Relaxed surfaces of NaPd7O12 (P2/m)

Miller indices refer to the conventional cell with roughly a = 6.2 Å, b = 3.1 Å, c = 12.5 Å, beta = 108.7°. A slab's termination, or an adsorbate's site, needn't be the most stable one. Unless it was free, the lattice is the bulk crystal's, which may come from another functional.

A (001) slab (1 Na, 12 O and 7 Pd atoms, net moment 1.6 μB), relaxed in RPBE with the first 10 atoms held:
20
Lattice="3.1428 0 0 0 6.3677 0 0 0 25.3582" pbc="T T F"
O 0 2.714 6.156
O 1.571 0.017 6.548
Pd 1.571 2.072 7.227
Pd 0 5.281 7.275
O 1.571 4.089 8.038
O 0 1.372 8.309
O 0 5.565 9.81
Pd 1.571 4.348 10.247
Pd 0 1.136 10.268
O 0 3.099 10.677
O 1.571 4.667 12.214
O 0 0.895 12.263
Na 0 3.167 13.191
Pd 1.571 0.012 13.259
O 1.571 1.722 14.326
O 0 5.462 14.258
Pd 0 5.206 16.235
Pd 1.571 1.945 16.352
O 0 3.256 16.474
O 0 0.709 16.778

A (001) slab (1 Na, 12 O and 7 Pd atoms, net moment 1.6 μB), relaxed in RPBE with the first 10 atoms held:
20
Lattice="3.1428 0 0 0 6.3677 0 0 0 25.3582" pbc="T T F"
O 0 0.701 6.073
O 0 3.247 6.379
Pd 1.571 1.936 6.501
Pd 0 5.199 6.619
O 1.571 1.707 8.53
O 0 5.453 8.598
Pd 1.571 0 9.604
Na 0 3.184 9.604
O 0 0.887 10.599
O 1.571 4.667 10.653
O 0 3.098 12.185
Pd 0 1.135 12.589
Pd 1.571 4.344 12.62
O 0 5.57 13.04
O 0 1.374 14.548
O 1.571 4.087 14.824
Pd 1.571 2.071 15.632
Pd 0 5.281 15.585
O 1.571 0.017 16.312
O 0 2.711 16.704

A (001) slab with OH added as an adsorbate (1 H, 2 Na, 25 O and 14 Pd atoms, net moment 2.3 μB), relaxed in RPBE with the first 20 atoms held:
42
Lattice="6.2857 0 0 0 6.3677 0 0 0 25.3582" pbc="T T F"
O 0 2.714 6.156
O 3.143 2.714 6.156
O 1.571 0.017 6.548
O 4.714 0.017 6.548
Pd 1.571 2.072 7.227
Pd 4.714 2.072 7.227
Pd 0 5.281 7.275
Pd 3.143 5.281 7.275
O 1.571 4.089 8.038
O 4.714 4.089 8.038
O 0 1.372 8.309
O 3.143 1.372 8.309
O 0 5.565 9.81
O 3.143 5.565 9.81
Pd 1.571 4.348 10.247
Pd 4.714 4.348 10.247
Pd 0 1.136 10.268
Pd 3.143 1.136 10.268
O 0 3.099 10.677
O 3.143 3.099 10.677
O 1.562 4.672 12.209
O 4.723 4.672 12.209
O 0 0.898 12.268
O 3.143 0.879 12.256
Na 3.143 3.188 13.162
Pd 1.564 0.003 13.263
Pd 4.722 0.003 13.263
Na 0 3.208 13.283
O 1.627 1.729 14.287
O 4.659 1.729 14.287
O 0 5.497 14.277
O 3.143 5.47 14.257
O 0 3.277 15.842
Pd 1.568 2.017 16.236
Pd 4.717 2.017 16.236
Pd 3.143 5.283 16.249
Pd 0 5.25 16.289
O 3.143 3.32 16.359
O 0 0.817 16.712
O 3.143 0.806 16.746
O 0 4.765 18.209
H 0 5.607 18.7

A (001) slab with OH added as an adsorbate (1 H, 2 Na, 25 O and 14 Pd atoms, net moment 2.2 μB), relaxed in RPBE with the first 20 atoms held:
42
Lattice="6.2857 0 0 0 6.3677 0 0 0 25.3582" pbc="T T F"
O 0 2.714 6.156
O 3.143 2.714 6.156
O 1.571 0.017 6.548
O 4.714 0.017 6.548
Pd 1.571 2.072 7.227
Pd 4.714 2.072 7.227
Pd 0 5.281 7.275
Pd 3.143 5.281 7.275
O 1.571 4.089 8.038
O 4.714 4.089 8.038
O 0 1.372 8.309
O 3.143 1.372 8.309
O 0 5.565 9.81
O 3.143 5.565 9.81
Pd 1.571 4.348 10.247
Pd 4.714 4.348 10.247
Pd 0 1.136 10.268
Pd 3.143 1.136 10.268
O 0 3.099 10.677
O 3.143 3.099 10.677
O 1.572 4.667 12.217
O 4.715 4.667 12.207
O 0.018 0.886 12.262
O 3.127 0.885 12.262
Na 0.002 3.193 13.196
Na 3.142 3.194 13.196
Pd 4.715 0.006 13.253
Pd 1.572 6.363 13.27
O 1.573 1.745 14.301
O 4.715 1.744 14.254
O 3.201 5.469 14.274
O 6.229 5.469 14.274
Pd 4.716 2.023 16.196
Pd 1.573 2.041 16.25
O 0.018 3.31 16.288
O 3.128 3.31 16.288
Pd 0.176 5.297 16.258
Pd 2.97 5.297 16.258
O 0.018 0.828 16.706
O 3.128 0.828 16.706
O 1.574 5.017 17.921
H 1.573 5.846 18.434

A (001) slab with O2H added as an adsorbate (1 H, 2 Na, 26 O and 14 Pd atoms, net moment 2.2 μB), relaxed in RPBE with the first 20 atoms held:
43
Lattice="6.2857 0 0 0 6.3677 0 0 0 25.3582" pbc="T T F"
O 0 2.714 6.156
O 3.143 2.714 6.156
O 1.571 0.017 6.548
O 4.714 0.017 6.548
Pd 1.571 2.072 7.227
Pd 4.714 2.072 7.227
Pd 0 5.281 7.275
Pd 3.143 5.281 7.275
O 1.571 4.089 8.038
O 4.714 4.089 8.038
O 0 1.372 8.309
O 3.143 1.372 8.309
O 0 5.565 9.81
O 3.143 5.565 9.81
Pd 1.571 4.348 10.247
Pd 4.714 4.348 10.247
Pd 0 1.136 10.268
Pd 3.143 1.136 10.268
O 0 3.099 10.677
O 3.143 3.099 10.677
O 1.569 4.67 12.213
O 4.722 4.673 12.208
O 0.009 0.89 12.265
O 3.131 0.877 12.257
Na 3.148 3.201 13.175
Pd 4.717 0.009 13.259
Na 0.004 3.214 13.259
Pd 1.569 6.366 13.266
O 1.626 1.734 14.274
O 4.684 1.74 14.258
O 3.176 5.468 14.28
O 6.255 5.508 14.277
O 0.019 3.304 15.823
Pd 4.728 2.038 16.202
Pd 1.572 2.058 16.212
O 3.138 3.329 16.285
Pd 0.129 5.273 16.282
Pd 3.034 5.317 16.261
O 0.027 0.852 16.712
O 3.135 0.863 16.734
O 0.698 4.762 18.171
O 2.126 5.122 18.32
H 2.067 6.059 18.606

A (001) slab with O2H added as an adsorbate (1 H, 2 Na, 26 O and 14 Pd atoms, net moment 1.5 μB), relaxed in RPBE with the first 20 atoms held:
43
Lattice="6.2857 0 0 0 6.3677 0 0 0 25.3582" pbc="T T F"
O 0 2.714 6.156
O 3.143 2.714 6.156
O 1.571 0.017 6.548
O 4.714 0.017 6.548
Pd 1.571 2.072 7.227
Pd 4.714 2.072 7.227
Pd 0 5.281 7.275
Pd 3.143 5.281 7.275
O 1.571 4.089 8.038
O 4.714 4.089 8.038
O 0 1.372 8.309
O 3.143 1.372 8.309
O 0 5.565 9.81
O 3.143 5.565 9.81
Pd 1.571 4.348 10.247
Pd 4.714 4.348 10.247
Pd 0 1.136 10.268
Pd 3.143 1.136 10.268
O 0 3.099 10.677
O 3.143 3.099 10.677
O 1.586 4.668 12.209
O 4.706 4.671 12.213
O 3.156 0.896 12.269
O 6.277 0.877 12.255
Na 0.005 3.191 13.166
Pd 1.577 0.006 13.254
Pd 4.716 0.001 13.27
Na 3.167 3.185 13.253
O 1.531 1.728 14.263
O 4.828 1.701 14.336
O 0.021 5.472 14.261
O 3.117 5.507 14.279
O 3.178 3.263 15.756
Pd 1.599 1.999 16.211
Pd 4.721 2.048 16.28
Pd 3.294 5.202 16.254
Pd 6.276 5.296 16.254
O 0.051 3.33 16.364
O 3.178 0.788 16.714
O 0.029 0.818 16.783
O 4.051 4.722 18.104
O 4.082 3.261 18.329
H 4.835 3.218 18.953

A (001) slab with O2H added as an adsorbate (1 H, 2 Na, 26 O and 14 Pd atoms, net moment 1.5 μB), relaxed in RPBE with the first 20 atoms held:
43
Lattice="6.2857 0 0 0 6.3677 0 0 0 25.3582" pbc="T T F"
O 0 2.714 6.156
O 3.143 2.714 6.156
O 1.571 0.017 6.548
O 4.714 0.017 6.548
Pd 1.571 2.072 7.227
Pd 4.714 2.072 7.227
Pd 0 5.281 7.275
Pd 3.143 5.281 7.275
O 1.571 4.089 8.038
O 4.714 4.089 8.038
O 0 1.372 8.309
O 3.143 1.372 8.309
O 0 5.565 9.81
O 3.143 5.565 9.81
Pd 1.571 4.348 10.247
Pd 4.714 4.348 10.247
Pd 0 1.136 10.268
Pd 3.143 1.136 10.268
O 0 3.099 10.677
O 3.143 3.099 10.677
O 1.559 4.666 12.209
O 4.725 4.674 12.212
O 3.153 0.877 12.254
O 6.275 0.896 12.268
Na 3.142 3.187 13.168
Pd 1.566 0.005 13.252
Pd 4.718 0.004 13.271
Na 6.264 3.192 13.259
O 1.605 1.728 14.251
O 4.615 1.702 14.344
O 0.026 5.517 14.287
O 3.13 5.472 14.255
O 6.271 3.266 15.775
Pd 1.565 1.996 16.202
Pd 3.151 5.296 16.238
Pd 4.722 2.052 16.287
O 3.103 3.33 16.323
Pd 6.154 5.2 16.282
O 6.268 0.797 16.745
O 3.125 0.815 16.767
O 5.47 4.697 18.153
O 5.172 3.274 18.354
H 6.025 2.928 18.687

A (001) slab (2 Na, 24 O and 14 Pd atoms, net moment 3.2 μB), relaxed in RPBE with the first 20 atoms held:
40
Lattice="6.2857 0 0 0 6.3677 0 0 0 25.3582" pbc="T T F"
O 0 2.714 6.156
O 3.143 2.714 6.156
O 1.571 0.017 6.548
O 4.714 0.017 6.548
Pd 1.571 2.072 7.227
Pd 4.714 2.072 7.227
Pd 0 5.281 7.275
Pd 3.143 5.281 7.275
O 1.571 4.089 8.038
O 4.714 4.089 8.038
O 0 1.372 8.309
O 3.143 1.372 8.309
O 0 5.565 9.81
O 3.143 5.565 9.81
Pd 1.571 4.348 10.247
Pd 4.714 4.348 10.247
Pd 0 1.136 10.268
Pd 3.143 1.136 10.268
O 0 3.099 10.677
O 3.143 3.099 10.677
O 1.573 4.665 12.214
O 4.716 4.665 12.214
O 0 0.896 12.261
O 3.143 0.895 12.261
Na 0.004 3.168 13.206
Na 3.147 3.167 13.189
Pd 1.572 0.012 13.257
Pd 4.714 0.012 13.257
O 1.575 1.723 14.323
O 4.712 1.722 14.323
O 0 5.462 14.253
O 3.143 5.461 14.258
Pd 3.144 5.198 16.234
Pd 6.285 5.195 16.226
Pd 4.714 1.935 16.35
Pd 1.572 1.935 16.35
O 0 3.245 16.465
O 3.143 3.248 16.473
O 0 0.699 16.771
O 3.143 0.7 16.778
